Relaxed structures from a DFT study of SiCl4 adsorbed on bare RuAl(110)

They can include metastable forms and reference structures, such as a clean host or a free molecule. Learned potentials proposed many of the starting structures, and made any amorphous part.

A slab (Al32Cl4Ru32Si), relaxed in r2SCAN+rVV10 with the first 32 atoms held:
69
Lattice="11.9071 0 0 -5.9535 8.4196 0 0 0 27" pbc="T T F"
Al 1.488 0 5
Al 4.465 0 5
Al 7.442 0 5
Al 10.419 0 5
Ru 0 2.105 5
Ru 2.977 2.105 5
Ru 5.954 2.105 5
Ru 8.93 2.105 5
Al -1.488 4.21 5
Al 1.488 4.21 5
Al 4.465 4.21 5
Al 7.442 4.21 5
Ru -2.977 6.315 5
Ru 0 6.315 5
Ru 2.977 6.315 5
Ru 5.954 6.315 5
Ru 0 0 7.105
Ru 2.977 0 7.105
Ru 5.954 0 7.105
Ru 8.93 0 7.105
Al -1.488 2.105 7.105
Al 1.488 2.105 7.105
Al 4.465 2.105 7.105
Al 7.442 2.105 7.105
Ru -2.977 4.21 7.105
Ru 0 4.21 7.105
Ru 2.977 4.21 7.105
Ru 5.954 4.21 7.105
Al -4.465 6.315 7.105
Al -1.488 6.315 7.105
Al 1.488 6.315 7.105
Al 4.465 6.315 7.105
Al 1.489 0 9.187
Al 4.464 0.005 9.184
Al 7.441 0 9.187
Ru -0.004 2.108 9.188
Ru 2.974 2.114 9.191
Ru 5.957 2.114 9.193
Ru 8.934 2.108 9.189
Al -1.488 4.21 9.184
Al 1.496 4.21 9.207
Al 4.465 4.209 9.242
Al 7.434 4.21 9.208
Ru -2.973 6.312 9.187
Ru -0.004 6.311 9.188
Ru 2.972 6.306 9.19
Ru 5.958 6.306 9.19
Al 4.466 8.415 9.182
Al 4.466 6.306 11.243
Ru 5.945 0 11.278
Al 1.48 2.096 11.268
Al 4.463 2.113 11.256
Al 7.451 2.091 11.273
Al 10.42 2.096 11.29
Ru -2.956 4.206 11.277
Ru -0.019 4.209 11.277
Al -4.454 6.321 11.268
Al -1.489 6.318 11.29
Al 1.477 6.327 11.272
Ru -2.973 8.418 11.283
Ru 2.984 8.418 11.276
Ru 5.952 8.418 11.281
Ru 2.947 4.214 11.379
Ru 5.983 4.211 11.379
Cl 2.796 4.122 13.987
Cl 6.135 4.119 13.986
Cl 4.468 6.882 14.792
Si 4.466 4.871 14.905
Cl 4.465 4.262 16.83

A slab (Al32Cl4Ru32Si), relaxed in r2SCAN+rVV10 with the first 32 atoms held:
69
Lattice="11.9071 0 0 -5.9535 8.4196 0 0 0 27" pbc="T T F"
Al 1.488 0 5
Al 4.465 0 5
Al 7.442 0 5
Al 10.419 0 5
Ru 0 2.105 5
Ru 2.977 2.105 5
Ru 5.954 2.105 5
Ru 8.93 2.105 5
Al -1.488 4.21 5
Al 1.488 4.21 5
Al 4.465 4.21 5
Al 7.442 4.21 5
Ru -2.977 6.315 5
Ru 0 6.315 5
Ru 2.977 6.315 5
Ru 5.954 6.315 5
Ru 0 0 7.105
Ru 2.977 0 7.105
Ru 5.954 0 7.105
Ru 8.93 0 7.105
Al -1.488 2.105 7.105
Al 1.488 2.105 7.105
Al 4.465 2.105 7.105
Al 7.442 2.105 7.105
Ru -2.977 4.21 7.105
Ru 0 4.21 7.105
Ru 2.977 4.21 7.105
Ru 5.954 4.21 7.105
Al -4.465 6.315 7.105
Al -1.488 6.315 7.105
Al 1.488 6.315 7.105
Al 4.465 6.315 7.105
Al 1.489 0 9.187
Al 4.464 0.005 9.184
Al 7.441 0 9.187
Ru -0.004 2.108 9.188
Ru 2.974 2.114 9.191
Ru 5.957 2.114 9.192
Ru 8.934 2.108 9.189
Al -1.488 4.21 9.184
Al 1.496 4.21 9.207
Al 4.465 4.209 9.242
Al 7.434 4.21 9.208
Ru -2.973 6.311 9.187
Ru -0.004 6.311 9.188
Ru 2.972 6.306 9.191
Ru 5.958 6.306 9.19
Al 4.466 8.415 9.182
Al 4.467 6.306 11.244
Ru 5.944 0 11.279
Al 1.48 2.095 11.268
Al 4.463 2.113 11.256
Al 7.451 2.091 11.272
Al 10.42 2.096 11.29
Ru -2.956 4.206 11.276
Ru -0.019 4.209 11.277
Al -4.454 6.32 11.268
Al -1.489 6.318 11.29
Al 1.477 6.327 11.272
Ru -2.973 8.418 11.283
Ru 2.984 8.418 11.276
Ru 5.952 8.418 11.281
Ru 2.947 4.214 11.379
Ru 5.983 4.21 11.379
Cl 2.789 4.122 13.985
Cl 6.128 4.106 13.987
Cl 4.471 6.872 14.8
Si 4.462 4.861 14.906
Cl 4.454 4.244 16.828

A slab (Al32Cl4Ru32Si), relaxed in r2SCAN+rVV10 with the first 32 atoms held:
69
Lattice="11.9071 0 0 -5.9535 8.4196 0 0 0 27" pbc="T T F"
Al 1.488 0 5
Al 4.465 0 5
Al 7.442 0 5
Al 10.419 0 5
Ru 0 2.105 5
Ru 2.977 2.105 5
Ru 5.954 2.105 5
Ru 8.93 2.105 5
Al -1.488 4.21 5
Al 1.488 4.21 5
Al 4.465 4.21 5
Al 7.442 4.21 5
Ru -2.977 6.315 5
Ru 0 6.315 5
Ru 2.977 6.315 5
Ru 5.954 6.315 5
Ru 0 0 7.105
Ru 2.977 0 7.105
Ru 5.954 0 7.105
Ru 8.93 0 7.105
Al -1.488 2.105 7.105
Al 1.488 2.105 7.105
Al 4.465 2.105 7.105
Al 7.442 2.105 7.105
Ru -2.977 4.21 7.105
Ru 0 4.21 7.105
Ru 2.977 4.21 7.105
Ru 5.954 4.21 7.105
Al -4.465 6.315 7.105
Al -1.488 6.315 7.105
Al 1.488 6.315 7.105
Al 4.465 6.315 7.105
Al 1.484 0 9.197
Al 4.471 0.003 9.187
Al 7.454 0.013 9.229
Al 10.406 0.007 9.228
Ru -0.001 2.101 9.189
Ru 2.972 2.101 9.193
Ru 5.953 2.111 9.192
Ru 8.934 2.107 9.187
Al -1.484 4.218 9.18
Al 1.474 4.205 9.168
Al 4.484 4.203 9.211
Al 7.438 4.217 9.191
Ru -2.973 6.316 9.186
Ru 0.012 6.322 9.199
Ru 2.97 6.324 9.22
Ru 5.945 6.311 9.197
Al 7.475 2.149 11.233
Al 4.447 6.245 11.246
Ru 5.986 0.043 11.31
Ru 11.866 0.033 11.314
Al 1.489 2.056 11.296
Al 4.461 2.074 11.257
Al -1.518 2.151 11.25
Ru -2.968 4.249 11.263
Ru -0.006 4.171 11.268
Ru 2.977 4.167 11.336
Al 1.5 6.217 11.303
Al -4.48 6.343 11.267
Al -1.458 6.315 11.273
Ru -2.959 8.386 11.269
Ru 5.996 4.19 11.373
Ru 8.928 0.054 11.53
Cl 1.311 7.716 13.239
Cl 4.63 7.732 13.245
Si 3.623 4.346 13.409
Cl 5.715 4.24 13.905
Cl 2.825 4.656 15.276

A slab (Al32Cl4Ru32Si), relaxed in r2SCAN+rVV10 with the first 32 atoms held:
69
Lattice="11.9071 0 0 -5.9535 8.4196 0 0 0 27" pbc="T T F"
Al 1.488 0 5
Al 4.465 0 5
Al 7.442 0 5
Al 10.419 0 5
Ru 0 2.105 5
Ru 2.977 2.105 5
Ru 5.954 2.105 5
Ru 8.93 2.105 5
Al -1.488 4.21 5
Al 1.488 4.21 5
Al 4.465 4.21 5
Al 7.442 4.21 5
Ru -2.977 6.315 5
Ru 0 6.315 5
Ru 2.977 6.315 5
Ru 5.954 6.315 5
Ru 0 0 7.105
Ru 2.977 0 7.105
Ru 5.954 0 7.105
Ru 8.93 0 7.105
Al -1.488 2.105 7.105
Al 1.488 2.105 7.105
Al 4.465 2.105 7.105
Al 7.442 2.105 7.105
Ru -2.977 4.21 7.105
Ru 0 4.21 7.105
Ru 2.977 4.21 7.105
Ru 5.954 4.21 7.105
Al -4.465 6.315 7.105
Al -1.488 6.315 7.105
Al 1.488 6.315 7.105
Al 4.465 6.315 7.105
Al 1.47 0.019 9.227
Al 4.46 0.009 9.196
Ru -0.015 2.115 9.206
Ru 2.978 2.109 9.188
Ru 5.958 2.104 9.197
Ru 8.931 2.092 9.195
Al -1.475 4.224 9.203
Al 1.486 4.217 9.194
Al 4.465 4.209 9.178
Al 7.436 4.206 9.156
Ru -2.987 6.332 9.2
Ru -0.005 6.313 9.198
Ru 2.982 6.312 9.189
Ru 5.969 6.317 9.204
Al 1.496 8.411 9.198
Al 4.482 8.405 9.224
Al 1.468 2.164 11.233
Al 4.502 6.24 11.245
Ru 5.955 0.005 11.269
Ru 2.928 0.057 11.319
Al 4.443 2.072 11.297
Al 7.497 2.058 11.305
Al -1.499 2.173 11.251
Ru 5.959 4.134 11.255
Ru 2.991 4.208 11.268
Ru 8.927 4.21 11.305
Al 7.434 6.229 11.294
Al 1.51 6.346 11.276
Al -1.53 6.362 11.261
Ru 3.03 8.354 11.319
Ru 0.029 4.262 11.364
Ru -0.004 0.005 11.483
Cl 10.298 0.788 13.229
Cl -4.338 7.632 13.227
Si -2.347 4.229 13.386
Cl -0.257 4.154 13.903
Cl 8.736 4.368 15.263

A slab (Al32Cl4Ru32Si), relaxed in rev-vdW-DF2 with the first 32 atoms held:
69
Lattice="11.9714 0 0 -5.9857 8.465 0 0 0 27.1458" pbc="T T F"
Al 1.496 0 5.027
Al 4.489 0 5.027
Al 7.482 0 5.027
Al 10.475 0 5.027
Ru 0 2.116 5.027
Ru 2.993 2.116 5.027
Ru 5.986 2.116 5.027
Ru 8.978 2.116 5.027
Al -1.496 4.233 5.027
Al 1.496 4.233 5.027
Al 4.489 4.233 5.027
Al 7.482 4.233 5.027
Ru -2.993 6.349 5.027
Ru 0 6.349 5.027
Ru 2.993 6.349 5.027
Ru 5.986 6.349 5.027
Ru 0 0 7.143
Ru 2.993 0 7.143
Ru 5.986 0 7.143
Ru 8.978 0 7.143
Al -1.496 2.116 7.143
Al 1.496 2.116 7.143
Al 4.489 2.116 7.143
Al 7.482 2.116 7.143
Ru -2.993 4.233 7.143
Ru 0 4.233 7.143
Ru 2.993 4.233 7.143
Ru 5.986 4.233 7.143
Al -4.489 6.349 7.143
Al -1.496 6.349 7.143
Al 1.496 6.349 7.143
Al 4.489 6.349 7.143
Al 1.498 0.001 9.229
Al 4.489 0.005 9.227
Al 7.481 0.001 9.229
Ru -0.004 2.12 9.237
Ru 2.99 2.126 9.24
Ru 5.989 2.127 9.241
Ru 8.982 2.12 9.238
Al -1.496 4.233 9.225
Ru -2.989 6.346 9.236
Ru -0.004 6.345 9.238
Ru 2.988 6.339 9.239
Ru 5.99 6.34 9.238
Al 4.49 8.461 9.225
Al 1.506 4.232 9.251
Al 4.489 4.233 9.286
Al 7.473 4.233 9.251
Ru 5.978 0 11.321
Ru 8.984 0.001 11.318
Ru 11.97 0.001 11.322
Al 1.49 2.106 11.349
Al 4.489 2.122 11.335
Ru -2.972 4.23 11.32
Ru -0.02 4.231 11.32
Al 4.489 6.345 11.322
Al -4.479 6.358 11.35
Ru -2.988 8.464 11.325
Al 7.489 2.103 11.353
Al 10.476 2.108 11.373
Ru 2.963 4.237 11.422
Ru 6.015 4.235 11.422
Al -1.496 6.353 11.373
Al 1.486 6.362 11.354
Cl 2.806 4.136 14.032
Cl 6.172 4.134 14.031
Cl 4.491 6.907 14.864
Si 4.489 4.88 14.972
Cl 4.489 4.25 16.906

A slab (Al32Cl4Ru32Si), relaxed in vdW-DF2 with the first 32 atoms held:
69
Lattice="12.2309 0 0 -6.1155 8.6486 0 0 0 27.7344" pbc="T T F"
Al 1.528 0 5.136
Al 4.586 0 5.136
Al 7.644 0 5.136
Al 10.702 0 5.136
Ru 0 2.162 5.136
Ru 3.058 2.162 5.136
Ru 6.116 2.162 5.136
Ru 9.173 2.162 5.136
Al -1.529 4.324 5.136
Al 1.529 4.324 5.136
Al 4.586 4.324 5.136
Al 7.644 4.324 5.136
Ru -3.058 6.487 5.136
Ru 0 6.487 5.136
Ru 3.058 6.487 5.136
Ru 6.116 6.487 5.136
Ru 0 0 7.298
Ru 3.058 0 7.298
Ru 6.116 0 7.298
Ru 9.173 0 7.298
Al -1.528 2.162 7.298
Al 1.529 2.162 7.298
Al 4.586 2.162 7.298
Al 7.644 2.162 7.298
Ru -3.058 4.324 7.298
Ru 0 4.324 7.298
Ru 3.058 4.324 7.298
Ru 6.116 4.324 7.298
Al -4.586 6.487 7.298
Al -1.528 6.487 7.298
Al 1.529 6.487 7.298
Al 4.586 6.487 7.298
Al 1.529 0.001 9.431
Al 4.587 0.001 9.43
Al 7.644 0 9.431
Ru -0.002 2.164 9.437
Ru 3.057 2.165 9.437
Ru 6.117 2.166 9.438
Ru 9.174 2.164 9.437
Al -1.529 4.324 9.429
Al 1.534 4.324 9.44
Al 7.639 4.325 9.44
Ru -3.056 6.485 9.437
Ru -0.001 6.485 9.437
Ru 3.055 6.483 9.435
Ru 6.118 6.484 9.435
Al 4.587 8.647 9.429
Al 4.587 4.324 9.453
Ru -0.001 0.002 11.578
Ru 9.175 0.002 11.577
Al 1.526 2.157 11.602
Al 4.587 2.159 11.594
Al 7.647 2.156 11.604
Al 10.702 2.16 11.615
Ru -3.05 4.324 11.576
Ru -0.007 4.324 11.576
Ru 3.047 4.325 11.611
Ru 6.126 4.325 11.611
Al -4.583 6.492 11.602
Al -1.528 6.489 11.616
Al 1.525 6.492 11.604
Al 4.586 6.489 11.578
Ru -3.057 8.647 11.579
Ru -0.002 8.647 11.578
Cl 2.9 4.245 14.889
Cl 6.271 4.253 14.891
Cl 4.578 7.096 15.503
Si 4.583 5.058 15.776
Cl 4.582 4.608 17.782

A slab (Al32Cl4Ru32Si), relaxed in rev-vdW-DF2 with the first 32 atoms held:
69
Lattice="11.9714 0 0 -5.9857 8.465 0 0 0 27.1458" pbc="T T F"
Al 1.496 0 5.027
Al 4.489 0 5.027
Al 7.482 0 5.027
Al 10.475 0 5.027
Ru 0 2.116 5.027
Ru 2.993 2.116 5.027
Ru 5.986 2.116 5.027
Ru 8.978 2.116 5.027
Al -1.496 4.233 5.027
Al 1.496 4.233 5.027
Al 4.489 4.233 5.027
Al 7.482 4.233 5.027
Ru -2.993 6.349 5.027
Ru 0 6.349 5.027
Ru 2.993 6.349 5.027
Ru 5.986 6.349 5.027
Ru 0 0 7.143
Ru 2.993 0 7.143
Ru 5.986 0 7.143
Ru 8.978 0 7.143
Al -1.496 2.116 7.143
Al 1.496 2.116 7.143
Al 4.489 2.116 7.143
Al 7.482 2.116 7.143
Ru -2.993 4.233 7.143
Ru 0 4.233 7.143
Ru 2.993 4.233 7.143
Ru 5.986 4.233 7.143
Al -4.489 6.349 7.143
Al -1.496 6.349 7.143
Al 1.496 6.349 7.143
Al 4.489 6.349 7.143
Al 4.481 0.007 9.239
Ru -0.012 2.125 9.249
Ru 2.995 2.118 9.238
Ru 5.989 2.113 9.245
Ru 8.978 2.104 9.241
Al -1.484 4.246 9.25
Al 1.492 4.24 9.237
Al 4.488 4.231 9.219
Al 7.48 4.227 9.204
Ru -0.004 6.346 9.245
Ru 2.998 6.347 9.24
Ru -3.003 6.364 9.248
Al 1.507 8.456 9.243
Al 1.475 0.016 9.276
Ru 5.998 6.351 9.251
Al 4.51 8.452 9.272
Ru 5.987 0.007 11.309
Al -1.5 2.188 11.306
Al 1.474 2.173 11.314
Ru 3.006 4.23 11.307
Ru 5.983 4.153 11.296
Al 4.526 6.274 11.328
Al -1.538 6.396 11.335
Ru 2.947 0.058 11.365
Al 4.465 2.084 11.386
Al 7.537 2.072 11.384
Ru 8.977 4.231 11.362
Ru 0.029 4.285 11.407
Al 7.47 6.253 11.36
Al 1.516 6.381 11.362
Ru 3.045 8.398 11.366
Ru 11.966 0.004 11.528
Cl 10.346 0.784 13.293
Cl -4.352 7.688 13.292
Si -2.389 4.195 13.471
Cl -0.261 4.196 13.95
Cl 8.771 4.196 15.377

A slab (Al32Cl4Ru32Si), relaxed in vdW-DF2 with the first 32 atoms held:
69
Lattice="12.2309 0 0 -6.1155 8.6486 0 0 0 27.7344" pbc="T T F"
Al 1.528 0 5.136
Al 4.586 0 5.136
Al 7.644 0 5.136
Al 10.702 0 5.136
Ru 0 2.162 5.136
Ru 3.058 2.162 5.136
Ru 6.116 2.162 5.136
Ru 9.173 2.162 5.136
Al -1.529 4.324 5.136
Al 1.529 4.324 5.136
Al 4.586 4.324 5.136
Al 7.644 4.324 5.136
Ru -3.058 6.487 5.136
Ru 0 6.487 5.136
Ru 3.058 6.487 5.136
Ru 6.116 6.487 5.136
Ru 0 0 7.298
Ru 3.058 0 7.298
Ru 6.116 0 7.298
Ru 9.173 0 7.298
Al -1.528 2.162 7.298
Al 1.529 2.162 7.298
Al 4.586 2.162 7.298
Al 7.644 2.162 7.298
Ru -3.058 4.324 7.298
Ru 0 4.324 7.298
Ru 3.058 4.324 7.298
Ru 6.116 4.324 7.298
Al -4.586 6.487 7.298
Al -1.528 6.487 7.298
Al 1.529 6.487 7.298
Al 4.586 6.487 7.298
Al 4.576 0.009 9.441
Ru 9.173 2.15 9.443
Ru -0.013 2.17 9.449
Ru 3.059 2.165 9.432
Ru 6.119 2.161 9.436
Al 1.524 4.331 9.436
Al 4.584 4.326 9.413
Al 7.65 4.318 9.41
Ru -3.072 6.502 9.449
Ru -0.003 6.484 9.434
Ru 3.061 6.487 9.431
Al 1.54 8.64 9.441
Al 1.506 0.02 9.474
Al -1.52 4.339 9.453
Ru 6.133 6.493 9.456
Al 4.608 8.635 9.476
Al -1.529 2.24 11.546
Ru 6.101 4.237 11.541
Ru 6.123 0.008 11.556
Ru 3.007 0.072 11.602
Al 4.56 2.119 11.626
Al 7.696 2.126 11.613
Al 1.505 2.231 11.554
Ru -3.042 4.321 11.649
Ru 3.076 4.322 11.557
Ru 0.032 4.386 11.64
Al 4.62 6.411 11.559
Al 7.63 6.356 11.611
Al -1.567 6.547 11.554
Al 1.55 6.517 11.601
Ru 3.097 8.57 11.609
Ru -0.006 0.015 11.759
Cl 10.571 0.855 13.636
Cl -4.466 7.725 13.621
Si -2.512 4.321 13.831
Cl -0.381 4.367 14.399
Cl 8.792 4.303 15.711
